Relaxed surfaces of Ti11N8Au4 (R-3m)

Miller indices refer to the conventional cell with roughly a = 3.0 Å, c = 103.8 Å. A slab's termination, or an adsorbate's site, needn't be the most stable one. Unless it was free, the lattice is the bulk crystal's, which may come from another functional.

A (0001) slab (4 Au, 8 N and 11 Ti atoms), relaxed in r2SCAN:
23
Lattice="3.016 0 0 -1.508 2.6119 0 0 0 46.9483" pbc="T T F"
Au 0 0 7.378
Ti 1.508 0.871 9.522
N 0 1.741 10.637
Ti 0 0 11.847
N 1.508 0.871 13.09
Ti 0 1.741 14.333
N 0 0 15.541
Ti 1.508 0.871 16.655
Au 0 1.741 18.911
Ti 0 0 21.154
N 1.508 0.871 22.219
Ti 0 1.741 23.474
N 0 0 24.729
Ti 1.508 0.871 25.794
Au 0 1.741 28.037
Ti 0 0 30.294
N 1.508 0.871 31.407
Ti 0 1.741 32.616
N 0 0 33.859
Ti 1.508 0.871 35.101
N 0 1.741 36.311
Ti 0 0 37.426
Au 1.508 0.871 39.57
